Relaxed structures from a DFT study of interstitial H in amorphous Ga-Zn oxide (Ga:Zn = 1:2)

They can include metastable forms and reference structures, such as a clean host or a free molecule. Learned potentials proposed many of the starting structures, and made any amorphous part.

A periodic cell (Ga24HO84Zn48, charge +1), relaxed in r2SCAN:
157
Lattice="12.6149 0 0 0 12.6149 0 0 0 12.6149" pbc="T T T"
Zn 6.283 1.254 0.208
Ga 1.175 7.114 0.237
Zn 4.062 5.848 0.259
O 11.225 0.55 0.63
O 4.609 12.544 0.66
Zn 11.969 2.392 0.857
O 1 3.401 0.909
Zn 6.58 4.067 0.872
O 1.457 12.549 0.873
O 8.294 0.741 1.03
O 8.567 4.422 1
Zn 10.518 6.773 1.006
O 9.108 8.077 1.144
O 4.188 9.319 1.139
O 12.293 7.615 1.154
O 5.556 5.545 1.344
O 2.485 6.628 1.416
Ga 8.142 11.508 1.507
Ga 3.067 0.197 1.647
Zn 5.052 10.831 1.712
Zn 12.457 12.573 1.906
O 6.312 2.336 2.098
Zn 3.285 8.292 2.377
O 3.207 1.879 2.49
O 9.416 10.683 2.532
O 6.628 11.332 2.543
Ga 1.595 2.824 2.556
O 12.61 1.902 2.746
Zn 8.728 5.078 2.774
Ga 12.603 8.218 2.83
Ga 9.379 8.823 2.77
Zn 8.083 1.915 2.897
O 10.317 6.165 2.939
O 3.107 11.57 3.008
Zn 5.24 5.606 3.186
Zn 2.181 5.957 3.249
O 1.602 8.973 3.246
Ga 4.906 2.236 3.278
O 11.112 8.938 3.566
O 1.681 4.217 3.744
O 3.832 6.914 3.698
O 12.48 11.85 3.675
O 7.155 5.739 3.837
Zn 10.802 10.929 3.824
Zn 1.515 10.8 3.884
O 8.908 3.476 4.026
O 4.709 3.897 4.055
O 0.395 6.788 4.079
O 8.559 0.589 4.166
Zn 6.959 12.156 4.234
O 5.281 0.761 4.446
Ga 11.344 6.012 4.412
O 8.482 8.52 4.399
Zn 12.321 1.024 4.46
Zn 3.926 11.954 4.695
Ga 7.264 7.247 4.873
O 11.608 4.311 5.076
Ga 0.813 3.885 5.33
Zn 3.927 8.026 5.266
O 1.004 2.07 5.422
Ga 10.163 3.145 5.366
Zn 7.664 4.418 5.41
Zn 1.129 8.151 5.36
O 3.87 10.038 5.368
H 10.706 7.939 5.485
O 5.828 8.019 5.702
O 0.761 9.998 5.748
O 10.341 11 5.742
Zn 9.394 0.189 5.835
O 10.935 1.509 5.752
O 7.227 11.088 5.849
Ga 4.757 3.86 5.897
O 10.817 7.073 5.923
Zn 8.707 9.822 5.924
Zn 5.673 9.96 6.092
O 6.445 3.086 6.152
O 2.728 12.403 6.159
Zn 5.327 1.244 6.354
O 3.769 2.451 6.445
O 7.564 6.176 6.443
O 2.489 7.449 6.453
Ga 2.261 1.464 6.644
O 4.458 5.445 6.712
Ga 11.907 10.613 6.729
O 9.201 3.743 6.842
O 1.341 4.722 6.831
Zn 2.464 10.588 6.763
Zn 9.085 6.948 7.244
Ga 2.732 5.849 7.285
Zn 5.831 6.677 7.335
Zn 7.812 2.426 7.42
O 8.496 0.548 7.541
Zn 12.065 1.424 7.48
O 8.69 8.831 7.647
O 0.022 12.092 7.589
O 5.619 0.355 7.945
Zn 7.078 11.689 7.874
O 11.38 9.351 7.96
O 5.779 10.163 8.008
O 1.284 1.963 8.127
Zn 11.637 7.447 8.114
O 2.718 9.684 8.4
Zn 10.086 4.192 8.614
O 10.658 2.02 8.724
Zn 1.119 3.953 8.743
O 10.136 6.289 8.656
O 5.378 7.753 8.851
Ga 4.438 9.387 8.942
Zn 7.131 8.912 8.996
Ga 9.751 9.833 9.019
O 10.397 11.6 9.007
Ga 9.519 0.634 9.107
O 2.654 5.373 9.081
O 7.129 2.418 9.186
O 11.885 4.267 9.382
O 8.013 10.651 9.41
Ga 12.159 11.865 9.387
Ga 5.626 1.369 9.468
O 4.129 2.377 9.611
O 0.243 7.256 9.56
Zn 2.391 1.578 9.802
O 5.895 5.062 9.896
Zn 2.229 10.608 10.005
Zn 4.132 4.265 10.081
Zn 11.861 2.521 10.347
Zn 2.182 6.855 10.297
Ga 7.096 3.789 10.385
O 8.817 4.491 10.358
Zn 9.302 6.825 10.358
O 12.3 0.654 10.522
O 0.363 10.649 10.483
O 1.254 2.964 10.617
Zn 12.017 5.761 10.557
Zn 5.842 6.857 10.598
O 10.238 8.817 10.552
Zn 12.323 8.849 10.577
O 2.605 12.455 10.62
O 7.617 7.775 10.678
O 4.163 10.103 10.668
O 8.943 0.595 10.842
O 5.996 0.256 10.946
Zn 7.608 11.726 10.965
O 4.039 7.062 11.327
Zn 4.338 11.969 11.375
O 1.63 8.406 11.623
O 1.003 5.669 11.714
Zn 0.928 12.519 11.713
O 10.499 5.952 11.858
O 6.722 2.947 11.965
Ga 1.809 3.995 12.001
O 3.581 4.214 11.971
Zn 3.622 8.819 12.03
Zn 8.628 8.927 12.036
O 10.572 2.808 12.104
Ga 9.525 4.354 12.072
Ga 9.697 1.074 12.415
O 7.927 10.654 12.517

A periodic cell (Ga24HO84Zn48, charge +1), relaxed in HSE06:
157
Lattice="12.6149 0 0 0 12.6149 0 0 0 12.6149" pbc="T T T"
Zn 6.295 1.264 0.202
Zn 4.054 5.846 0.259
Ga 1.173 7.105 0.253
O 11.201 0.565 0.655
O 4.599 12.524 0.664
Zn 11.952 2.401 0.874
O 1 3.388 0.903
Zn 6.581 4.066 0.876
O 1.465 12.546 0.861
O 8.29 0.74 1.016
O 8.563 4.424 0.999
Zn 10.512 6.774 1.008
O 4.196 9.306 1.147
O 12.288 7.615 1.152
O 9.098 8.075 1.151
O 5.548 5.541 1.341
O 2.478 6.622 1.427
Ga 8.148 11.517 1.504
Ga 3.065 0.186 1.65
Zn 5.085 10.818 1.678
Zn 12.47 12.578 1.888
O 6.31 2.331 2.105
Zn 3.272 8.29 2.38
O 3.211 1.874 2.479
Ga 1.604 2.821 2.545
O 9.425 10.686 2.514
O 6.642 11.32 2.539
O 0.009 1.9 2.743
Zn 8.728 5.073 2.778
Ga 12.584 8.203 2.829
Ga 9.358 8.838 2.764
Zn 8.081 1.917 2.907
O 10.341 6.117 2.914
O 3.068 11.584 3.022
Zn 5.244 5.608 3.183
O 1.577 8.963 3.241
Ga 4.904 2.23 3.279
Zn 2.178 5.956 3.262
O 11.092 8.921 3.557
O 1.68 4.206 3.738
O 3.83 6.914 3.699
O 12.46 11.851 3.656
O 7.157 5.746 3.843
Zn 10.8 10.914 3.823
Zn 1.485 10.79 3.866
O 8.911 3.479 4.041
O 4.713 3.89 4.054
O 0.385 6.784 4.076
O 8.549 0.585 4.166
Zn 6.953 12.15 4.232
O 5.273 0.758 4.447
Zn 12.319 1.025 4.448
Ga 11.345 5.988 4.397
O 8.461 8.53 4.387
Zn 3.907 11.955 4.692
Ga 7.264 7.246 4.878
O 11.615 4.299 5.073
Ga 0.818 3.869 5.323
Zn 3.932 8.019 5.271
O 1 2.058 5.428
Ga 10.166 3.147 5.374
Zn 7.672 4.423 5.424
H 10.664 7.915 5.387
Zn 1.118 8.15 5.357
O 3.883 10.035 5.363
O 10.933 1.511 5.742
O 5.83 8.008 5.71
O 0.757 10 5.748
O 10.346 10.998 5.74
Zn 9.395 0.19 5.83
O 7.224 11.082 5.849
Ga 4.759 3.862 5.892
O 10.768 7.069 5.854
Zn 8.708 9.825 5.926
Zn 5.678 9.945 6.108
O 6.441 3.095 6.158
O 2.762 12.411 6.194
Zn 5.305 1.253 6.356
O 3.76 2.465 6.436
O 7.577 6.185 6.444
O 2.48 7.435 6.439
Ga 2.263 1.467 6.645
O 4.454 5.44 6.714
Zn 2.476 10.58 6.747
Ga 11.906 10.614 6.73
O 9.209 3.739 6.849
O 1.35 4.71 6.816
Zn 9.122 6.966 7.208
Ga 2.728 5.842 7.277
Zn 5.836 6.663 7.338
Zn 7.808 2.426 7.425
O 8.51 0.554 7.542
Zn 12.068 1.416 7.472
O 0.013 12.086 7.598
O 8.699 8.837 7.652
O 5.643 0.377 7.946
Zn 7.082 11.695 7.866
O 11.374 9.359 7.955
O 5.78 10.171 8.019
O 1.288 1.964 8.123
Zn 11.628 7.483 8.207
O 2.741 9.681 8.389
Zn 10.089 4.206 8.622
O 10.673 2.01 8.725
Zn 1.115 3.956 8.736
O 10.133 6.304 8.652
O 5.399 7.765 8.848
Ga 4.45 9.388 8.949
Zn 7.144 8.921 8.996
Ga 9.754 9.839 9.027
O 10.402 11.6 9.018
Ga 9.53 0.632 9.104
O 2.644 5.38 9.072
O 7.132 2.432 9.191
O 11.885 4.271 9.387
O 8.023 10.661 9.407
Ga 12.158 11.867 9.395
Ga 5.639 1.377 9.472
O 4.142 2.38 9.607
O 0.244 7.27 9.623
Zn 2.401 1.591 9.796
O 5.894 5.067 9.902
Zn 2.247 10.627 9.971
Zn 4.132 4.266 10.081
Zn 11.867 2.513 10.341
Zn 2.182 6.847 10.318
Ga 7.095 3.798 10.385
O 8.812 4.497 10.364
Zn 9.303 6.831 10.36
O 12.3 0.646 10.537
O 0.386 10.659 10.477
O 1.255 2.966 10.614
Zn 12.022 5.748 10.581
Zn 5.84 6.863 10.592
O 10.249 8.826 10.555
Zn 12.339 8.866 10.65
O 2.618 12.462 10.601
O 7.62 7.782 10.685
O 4.161 10.102 10.668
O 8.955 0.599 10.838
O 6 0.262 10.947
Zn 7.62 11.733 10.964
O 4.033 7.067 11.329
Zn 4.343 11.972 11.37
O 1.008 5.663 11.733
O 1.624 8.412 11.667
Zn 0.951 12.491 11.697
O 10.49 5.948 11.86
O 6.707 2.96 11.958
Ga 1.806 3.987 12.001
O 3.57 4.218 11.967
Zn 3.616 8.824 12.036
Zn 8.605 8.927 12.047
O 10.563 2.815 12.112
Ga 9.517 4.356 12.074
Ga 9.697 1.081 12.411
O 7.918 10.66 12.52

A periodic cell (Ga24HO84Zn48, charge +1), relaxed in r2SCAN:
157
Lattice="12.6149 0 0 0 12.6149 0 0 0 12.6149" pbc="T T T"
Zn 6.276 1.235 0.214
Zn 4.083 5.856 0.22
Ga 1.183 7.087 0.289
O 11.232 0.493 0.567
O 4.654 12.578 0.597
Zn 11.997 2.337 0.798
O 1.018 3.344 0.841
Zn 6.571 4.048 0.902
O 1.498 12.428 0.927
Zn 10.528 6.75 1.049
O 8.304 0.74 1.066
O 8.575 4.336 1.067
O 4.254 9.299 1.092
O 12.299 7.503 1.223
O 9.075 7.998 1.169
O 5.559 5.548 1.324
O 2.517 6.559 1.41
Ga 8.166 11.489 1.513
Ga 3.13 0.259 1.584
Zn 5.028 10.836 1.744
Zn 12.426 12.557 1.879
O 6.293 2.338 2.111
Zn 3.348 8.236 2.305
O 3.203 1.91 2.452
Ga 1.579 2.839 2.525
O 6.632 11.348 2.511
O 9.43 10.674 2.56
O 12.614 1.868 2.701
Zn 8.742 5.126 2.791
Ga 9.407 8.789 2.757
Zn 8.089 1.944 2.873
Ga 0.031 8.21 2.872
O 1.63 9.047 2.927
O 3.311 11.604 2.924
O 10.269 6.254 3.08
Zn 5.191 5.598 3.16
Ga 4.888 2.245 3.286
Zn 2.144 6.001 3.295
Zn 1.618 10.835 3.423
O 11.132 8.946 3.514
O 1.666 4.224 3.708
O 3.819 6.922 3.696
O 12.567 11.811 3.654
O 7.101 5.723 3.785
Zn 10.886 10.87 3.834
O 8.895 3.489 4.014
O 4.682 3.897 4.071
O 0.42 6.815 4.111
O 8.497 0.645 4.195
Zn 6.904 12.207 4.189
O 8.365 8.508 4.274
O 5.226 0.761 4.437
Zn 12.357 0.992 4.439
Ga 11.327 6.12 4.554
Zn 3.865 11.949 4.742
Ga 7.189 7.233 4.824
O 11.608 4.319 5.023
Ga 10.171 3.169 5.327
Ga 0.797 3.886 5.295
Zn 7.6 4.389 5.323
Zn 3.782 8.039 5.264
O 1.014 2.071 5.374
O 3.825 10.027 5.356
O 10.939 1.517 5.706
O 5.751 7.986 5.683
Zn 8.611 9.863 5.65
O 10.26 11.009 5.715
Zn 9.386 0.217 5.812
Zn 0.607 7.869 5.841
O 7.144 11.112 5.791
Ga 4.724 3.836 5.912
O 0.52 9.763 6.025
O 6.428 3.067 6.147
Zn 5.626 9.929 6.092
O 2.611 12.346 6.148
O 11.166 7.027 6.184
Zn 5.341 1.232 6.333
O 3.759 2.403 6.446
O 7.577 6.131 6.357
O 2.369 7.401 6.439
Ga 2.231 1.435 6.623
Zn 2.284 10.465 6.636
O 4.46 5.422 6.732
O 9.228 3.738 6.832
O 1.377 4.667 6.813
Ga 11.703 10.56 6.842
Zn 9.273 6.742 6.962
Ga 2.733 5.842 7.282
Zn 5.86 6.66 7.287
O 8.566 8.652 7.281
Zn 12.021 1.453 7.428
Zn 7.821 2.449 7.401
O 8.542 0.542 7.574
H 9.463 8.96 7.588
O 12.486 12.091 7.571
Zn 7.131 11.693 7.802
O 5.647 0.333 7.913
O 5.921 10.138 8.007
O 1.24 1.931 8.098
O 10.93 9.396 8.102
Zn 11.555 7.45 8.175
O 2.829 9.691 8.312
Zn 10.128 4.22 8.568
Zn 1.101 3.982 8.707
O 9.993 6.309 8.686
O 10.688 2.08 8.76
O 5.46 7.746 8.814
Zn 7.27 8.854 8.923
Ga 4.529 9.386 8.902
O 2.646 5.411 9.079
Ga 9.493 0.759 9.171
O 7.134 2.42 9.169
Ga 5.623 1.358 9.427
O 11.88 4.349 9.389
O 8.149 10.571 9.418
O 10.494 11.816 9.364
Ga 12.294 12.044 9.414
O 4.137 2.381 9.572
O 0.186 7.365 9.6
Ga 9.941 10.102 9.59
Zn 2.372 1.605 9.791
Zn 2.324 10.686 9.841
O 5.899 5.064 9.925
Zn 4.117 4.273 10.046
Zn 2.144 6.876 10.294
Zn 11.909 2.591 10.354
Ga 7.058 3.754 10.411
O 8.778 4.47 10.431
Zn 9.061 6.533 10.361
O 0.475 10.72 10.42
O 1.307 3.074 10.531
O 12.552 0.786 10.567
Zn 11.967 5.843 10.585
Zn 5.822 6.879 10.573
O 4.205 10.093 10.62
O 2.684 12.476 10.584
O 7.651 7.789 10.673
Zn 12.439 8.915 10.802
O 6.023 0.231 10.878
O 8.837 0.69 10.875
O 10.427 9.019 10.96
Zn 7.604 11.711 10.953
O 4.012 7.087 11.292
Zn 4.394 11.937 11.338
O 0.993 5.698 11.699
O 1.606 8.425 11.704
Zn 1.053 12.414 11.738
O 3.599 4.222 11.945
O 10.459 5.919 11.895
O 6.701 2.923 11.99
Ga 1.825 4.038 11.971
Zn 3.611 8.851 11.998
O 10.581 2.781 12.099
Ga 9.525 4.311 12.137
Zn 8.691 8.887 12.101
Ga 9.676 1.064 12.434
O 7.996 10.66 12.499

A periodic cell (Ga24HO84Zn48, charge +1), relaxed in HSE06:
157
Lattice="12.6149 0 0 0 12.6149 0 0 0 12.6149" pbc="T T T"
Zn 6.269 1.243 0.215
Zn 4.077 5.843 0.218
Ga 1.185 7.082 0.287
O 11.211 0.513 0.578
O 4.649 12.579 0.59
Zn 11.97 2.362 0.816
O 1.012 3.342 0.835
Zn 6.577 4.046 0.913
O 1.507 12.414 0.927
O 8.302 0.741 1.065
O 8.577 4.348 1.073
Zn 10.524 6.753 1.051
O 4.265 9.293 1.095
O 12.299 7.496 1.211
O 9.073 8.001 1.177
O 5.551 5.54 1.322
O 2.51 6.554 1.408
Ga 8.167 11.494 1.517
Ga 3.134 0.27 1.575
Zn 5.031 10.841 1.734
Zn 12.428 12.579 1.859
O 6.289 2.335 2.122
Zn 3.341 8.23 2.295
O 3.201 1.915 2.443
Ga 1.58 2.846 2.514
O 6.636 11.343 2.51
O 9.427 10.679 2.564
O 0.003 1.877 2.698
Zn 8.747 5.124 2.804
Ga 9.396 8.802 2.754
Zn 8.087 1.942 2.881
Ga 0.021 8.201 2.856
O 1.611 9.045 2.89
O 3.31 11.617 2.913
O 10.287 6.233 3.083
Zn 5.193 5.599 3.158
Ga 4.883 2.243 3.29
Zn 2.141 6.002 3.292
Zn 1.607 10.842 3.326
O 11.127 8.939 3.493
O 12.562 11.813 3.625
O 1.659 4.222 3.701
O 3.815 6.924 3.691
O 7.1 5.726 3.791
Zn 10.897 10.855 3.834
O 8.902 3.49 4.026
O 4.682 3.891 4.074
O 0.417 6.822 4.102
O 8.48 0.65 4.21
Zn 6.897 12.202 4.191
O 8.368 8.502 4.273
O 5.213 0.759 4.44
Zn 12.364 0.992 4.428
Ga 11.339 6.116 4.555
Zn 3.844 11.944 4.736
Ga 7.193 7.231 4.825
O 11.615 4.318 5.03
Ga 10.179 3.171 5.332
Ga 0.802 3.878 5.289
Zn 7.607 4.389 5.332
Zn 3.784 8.034 5.262
O 1.022 2.067 5.365
O 3.833 10.026 5.355
O 10.944 1.52 5.697
O 5.754 7.976 5.68
Zn 8.617 9.859 5.65
O 10.271 11.005 5.713
Zn 9.394 0.215 5.81
Zn 0.607 7.867 5.838
O 7.144 11.099 5.788
Ga 4.724 3.838 5.91
O 0.515 9.757 6.054
Zn 5.629 9.915 6.1
O 6.425 3.076 6.152
O 11.181 7.019 6.185
O 2.624 12.352 6.164
Zn 5.323 1.247 6.332
O 3.75 2.416 6.448
O 7.59 6.138 6.352
O 2.368 7.388 6.433
Ga 2.231 1.44 6.619
Zn 2.292 10.462 6.633
O 4.456 5.417 6.736
O 9.235 3.73 6.836
O 1.385 4.656 6.801
Ga 11.701 10.558 6.854
Zn 9.281 6.757 6.963
Ga 2.73 5.834 7.276
Zn 5.859 6.656 7.28
O 8.574 8.657 7.286
Zn 12.019 1.442 7.428
Zn 7.817 2.448 7.406
O 8.555 0.545 7.577
H 9.46 8.971 7.6
O 12.468 12.085 7.591
Zn 7.128 11.698 7.788
O 5.666 0.352 7.907
O 5.919 10.144 8.013
O 1.239 1.927 8.089
O 10.916 9.403 8.111
Zn 11.537 7.461 8.2
O 2.845 9.692 8.309
Zn 10.13 4.223 8.571
Zn 1.099 3.981 8.702
O 9.985 6.306 8.687
O 10.694 2.07 8.764
O 5.476 7.755 8.808
Zn 7.273 8.865 8.929
Ga 4.536 9.385 8.905
O 2.637 5.412 9.071
Ga 9.499 0.754 9.173
O 7.132 2.431 9.173
Ga 5.632 1.361 9.426
O 11.88 4.345 9.389
O 8.155 10.578 9.42
O 10.496 11.818 9.39
Ga 12.29 12.044 9.43
O 4.144 2.374 9.571
O 0.172 7.367 9.619
Ga 9.939 10.109 9.602
Zn 2.377 1.605 9.785
Zn 2.333 10.682 9.835
O 5.895 5.059 9.935
Zn 4.114 4.266 10.049
Zn 11.914 2.581 10.349
Zn 2.142 6.869 10.301
Ga 7.053 3.755 10.417
O 8.765 4.474 10.445
Zn 9.056 6.523 10.365
O 0.486 10.72 10.418
O 1.306 3.07 10.527
O 12.559 0.778 10.581
Zn 11.969 5.833 10.592
Zn 5.823 6.878 10.563
O 4.206 10.088 10.619
O 2.689 12.473 10.575
O 7.657 7.792 10.673
Zn 12.442 8.92 10.817
O 6.026 0.232 10.872
O 8.842 0.695 10.873
O 10.429 9.04 10.973
Zn 7.613 11.717 10.958
O 4.016 7.082 11.292
Zn 4.399 11.939 11.327
O 0.995 5.694 11.703
O 1.611 8.42 11.714
Zn 1.071 12.39 11.732
O 3.582 4.215 11.943
O 10.454 5.915 11.898
O 6.693 2.929 11.992
Ga 1.815 4.031 11.966
Zn 3.625 8.842 11.999
O 10.566 2.79 12.108
Ga 9.517 4.316 12.143
Zn 8.685 8.893 12.108
Ga 9.667 1.074 12.434
O 7.995 10.668 12.507

A periodic cell (Ga24HO84Zn48, charge +1), relaxed in r2SCAN:
157
Lattice="12.6149 0 0 0 12.6149 0 0 0 12.6149" pbc="T T T"
Ga 1.157 7.218 0.113
Zn 6.181 1.248 0.247
Zn 4.061 5.823 0.284
O 11.317 0.537 0.518
O 4.587 12.586 0.664
Zn 12.007 2.402 0.852
O 0.975 3.508 0.923
Zn 6.598 4.059 0.924
O 1.438 12.601 0.891
O 8.581 4.454 1.002
Zn 10.509 6.816 0.976
O 8.368 0.796 1.103
O 12.278 7.655 1.054
O 9.104 8.119 1.121
O 4.497 9.284 1.249
O 2.461 6.694 1.286
O 5.542 5.527 1.367
Ga 8.145 11.555 1.527
Ga 3.042 0.256 1.651
Zn 4.991 10.957 1.885
Zn 12.441 12.597 1.934
O 6.301 2.344 2.128
Zn 3.267 8.344 2.28
O 3.187 1.934 2.49
Ga 1.584 2.897 2.567
O 9.421 10.742 2.552
O 6.64 11.475 2.573
O 12.607 1.942 2.74
Ga 0.025 8.301 2.737
Ga 9.411 8.865 2.75
Zn 8.732 5.135 2.788
O 1.59 9.19 2.792
Zn 8.094 1.955 2.916
O 10.283 6.278 2.973
O 3.192 11.599 2.993
Zn 5.21 5.668 3.211
Zn 2.107 6.07 3.185
Ga 4.889 2.279 3.297
O 11.151 9.009 3.467
O 3.775 6.973 3.636
O 1.68 4.309 3.728
O 12.534 11.894 3.707
O 7.132 5.772 3.844
Zn 10.855 10.944 3.824
Zn 1.539 10.742 3.893
O 8.902 3.529 3.999
O 0.415 6.899 3.974
O 4.665 3.939 4.06
O 8.544 0.705 4.277
Zn 6.974 12.236 4.286
Ga 11.358 6.136 4.426
O 8.48 8.581 4.359
O 5.244 0.813 4.476
Zn 12.385 1.062 4.489
Zn 3.887 12.002 4.743
Ga 7.272 7.309 4.838
O 11.593 4.345 4.991
Zn 3.774 8.078 5.217
Ga 10.159 3.168 5.319
Ga 0.789 3.959 5.299
O 1.087 2.159 5.368
O 3.829 10.073 5.384
Zn 7.702 4.515 5.466
O 5.754 8.02 5.608
O 0.731 9.928 5.735
O 10.363 11.04 5.742
O 10.988 1.568 5.777
Zn 0.573 7.961 5.774
O 7.22 11.094 5.848
Zn 9.457 0.228 5.875
Ga 4.736 3.92 5.895
Zn 8.741 9.861 5.874
Zn 5.664 9.952 6.048
O 11.315 6.962 6.121
O 6.428 3.176 6.154
O 2.665 12.411 6.184
Zn 5.32 1.315 6.364
O 7.712 6.34 6.421
O 2.338 7.492 6.408
O 3.764 2.523 6.528
Ga 2.263 1.497 6.642
O 4.426 5.522 6.684
Ga 11.916 10.621 6.732
O 9.167 3.697 6.807
O 1.181 4.892 6.828
Zn 2.416 10.551 6.788
Zn 9.405 7.14 7.104
Zn 5.88 6.752 7.231
Ga 2.704 5.938 7.26
Zn 7.752 2.414 7.403
Zn 12.04 1.475 7.526
O 12.609 12.155 7.546
O 8.524 0.578 7.576
O 8.79 8.915 7.628
Zn 11.892 5.952 7.736
O 5.593 0.33 7.903
Zn 7.092 11.698 7.853
O 5.817 10.136 7.975
O 1.268 2.021 8.106
O 11.515 9.516 8.139
O 2.729 9.692 8.459
O 9.967 6.136 8.619
H 12.198 8.079 8.61
Zn 9.908 4.116 8.669
O 10.642 2.116 8.822
Zn 1.235 3.926 8.761
O 5.386 7.732 8.81
Zn 7.186 8.934 8.947
Ga 4.467 9.393 8.919
Ga 9.817 9.902 9.004
O 11.957 4.464 9.089
O 2.66 5.419 9.053
O 12.614 7.304 9.107
Ga 9.503 0.689 9.164
O 7.003 2.385 9.157
O 10.411 11.697 9.152
Ga 12.217 11.832 9.343
Ga 5.514 1.312 9.447
O 8.04 10.685 9.403
O 3.971 2.256 9.669
Zn 2.183 1.436 9.874
O 5.862 4.969 9.933
Zn 4.122 4.143 10.076
Zn 9.326 6.935 10.245
Zn 2.201 10.332 10.225
Zn 2.415 6.855 10.335
O 12.557 0.701 10.358
Zn 11.851 2.517 10.373
Ga 7.056 3.683 10.427
O 8.787 4.313 10.392
Zn 11.945 5.84 10.469
Zn 5.922 6.783 10.492
O 1.148 3.041 10.614
O 7.618 7.812 10.645
O 10.219 8.83 10.563
Zn 12.216 8.867 10.598
O 0.304 10.669 10.583
O 4.268 10.053 10.684
O 2.572 12.305 10.659
O 5.962 0.236 10.927
O 8.894 0.694 10.888
Zn 7.603 11.762 10.955
O 1.501 8.368 11.305
O 4.154 7.082 11.359
Zn 4.309 11.966 11.375
O 0.948 5.762 11.567
Zn 0.861 12.366 11.75
O 10.474 5.978 11.795
O 3.486 4.285 11.914
O 6.625 2.917 12.019
Ga 1.717 4.088 11.983
Zn 8.613 8.972 12.034
O 10.627 2.839 12.096
Ga 9.529 4.371 12.073
Zn 4.314 8.804 12.11
Ga 9.715 1.097 12.451
O 7.94 10.712 12.524

A periodic cell (Ga24HO84Zn48, charge +1), relaxed in HSE06:
157
Lattice="12.6149 0 0 0 12.6149 0 0 0 12.6149" pbc="T T T"
Ga 1.15 7.204 0.118
Zn 6.09 1.282 0.227
Zn 4.059 5.813 0.281
O 11.351 0.535 0.484
O 4.57 12.582 0.658
Zn 12.011 2.408 0.857
O 0.993 3.489 0.911
Zn 6.611 4.053 0.936
O 1.45 12.582 0.885
O 8.587 4.457 1.004
Zn 10.503 6.819 0.982
O 8.447 0.8 1.145
O 12.275 7.644 1.055
O 9.098 8.12 1.135
O 4.487 9.289 1.243
O 2.456 6.691 1.286
O 5.533 5.51 1.367
Ga 8.159 11.572 1.537
Ga 3.039 0.25 1.657
Zn 5.004 10.954 1.876
Zn 12.454 12.599 1.917
O 6.298 2.327 2.124
Zn 3.259 8.344 2.273
O 3.191 1.928 2.487
Ga 1.593 2.894 2.558
O 9.417 10.739 2.564
O 6.647 11.483 2.565
O 0.001 1.941 2.729
Ga 0.016 8.29 2.732
Zn 8.742 5.13 2.797
Ga 9.399 8.87 2.756
O 1.575 9.182 2.786
Zn 8.114 1.943 2.906
O 10.296 6.26 2.978
O 3.186 11.598 2.994
Zn 5.212 5.666 3.208
Zn 2.106 6.072 3.185
Ga 4.893 2.271 3.297
O 11.144 8.999 3.455
O 3.774 6.977 3.631
O 1.675 4.306 3.712
O 12.521 11.897 3.69
O 7.133 5.774 3.846
Zn 10.861 10.926 3.83
Zn 1.521 10.742 3.868
O 8.911 3.53 4.01
O 0.411 6.9 3.974
O 4.675 3.928 4.061
O 8.526 0.716 4.3
Zn 6.973 12.23 4.287
Ga 11.365 6.131 4.431
O 8.477 8.574 4.363
O 5.237 0.809 4.477
Zn 12.383 1.067 4.476
Zn 3.876 12.002 4.74
Ga 7.273 7.303 4.841
O 11.6 4.343 4.993
Zn 3.78 8.073 5.217
O 1.094 2.157 5.347
Ga 10.165 3.175 5.328
Ga 0.796 3.953 5.286
O 3.842 10.072 5.381
Zn 7.703 4.505 5.467
O 5.758 8.01 5.611
O 0.72 9.929 5.737
O 10.364 11.038 5.743
O 10.992 1.574 5.77
Zn 0.58 7.96 5.771
O 7.218 11.084 5.847
Zn 9.461 0.231 5.878
Ga 4.736 3.917 5.892
Zn 8.741 9.859 5.879
O 11.313 6.958 6.12
Zn 5.669 9.936 6.063
O 6.424 3.178 6.164
O 2.67 12.417 6.189
Zn 5.308 1.324 6.361
O 7.71 6.335 6.417
O 2.342 7.483 6.405
O 3.757 2.527 6.518
Ga 2.26 1.502 6.627
O 4.423 5.513 6.685
Ga 11.911 10.621 6.736
O 9.173 3.693 6.813
O 1.207 4.875 6.807
Zn 2.422 10.546 6.769
Zn 9.383 7.14 7.119
Zn 5.875 6.741 7.231
Ga 2.703 5.93 7.253
Zn 7.753 2.413 7.41
Zn 12.034 1.469 7.528
O 8.539 0.583 7.586
O 8.793 8.923 7.641
O 12.593 12.15 7.551
Zn 11.857 5.983 7.754
Zn 7.094 11.702 7.846
O 5.606 0.343 7.897
O 5.82 10.139 7.986
O 1.265 2.023 8.085
O 11.504 9.532 8.146
O 2.749 9.693 8.443
O 9.943 6.143 8.635
H 12.161 8.1 8.627
Zn 1.219 3.932 8.74
Zn 9.903 4.121 8.682
O 10.649 2.11 8.833
O 5.403 7.74 8.808
Ga 4.476 9.39 8.919
O 2.651 5.427 9.044
Zn 7.194 8.951 8.962
Ga 9.816 9.912 9.02
O 11.948 4.483 9.069
O 12.573 7.329 9.122
Ga 9.508 0.688 9.173
O 6.996 2.389 9.16
O 10.413 11.701 9.182
Ga 12.215 11.828 9.345
Ga 5.513 1.314 9.44
O 8.044 10.704 9.407
O 3.974 2.256 9.661
Zn 2.179 1.443 9.857
O 5.868 4.968 9.935
Zn 4.125 4.143 10.07
Zn 2.213 10.367 10.18
O 12.584 0.695 10.344
Zn 9.336 6.965 10.264
Zn 11.852 2.495 10.38
Ga 7.052 3.68 10.43
O 8.786 4.288 10.406
Zn 2.425 6.842 10.352
Zn 11.945 5.828 10.475
Zn 5.928 6.783 10.486
O 1.137 3.049 10.597
O 10.219 8.848 10.577
Zn 12.225 8.874 10.612
O 0.321 10.668 10.572
O 2.579 12.313 10.648
O 7.618 7.826 10.659
O 4.266 10.049 10.678
O 5.953 0.241 10.922
O 8.906 0.704 10.898
Zn 7.609 11.779 10.965
O 1.499 8.348 11.32
O 4.165 7.08 11.364
Zn 4.308 11.958 11.366
O 0.941 5.751 11.576
Zn 0.869 12.352 11.743
O 10.468 5.973 11.797
O 3.475 4.288 11.901
O 6.595 2.928 12.017
Ga 1.713 4.08 11.97
O 10.631 2.844 12.109
Ga 9.53 4.367 12.077
Zn 4.298 8.805 12.105
Zn 8.601 8.986 12.055
Ga 9.737 1.092 12.456
O 7.948 10.735 12.536
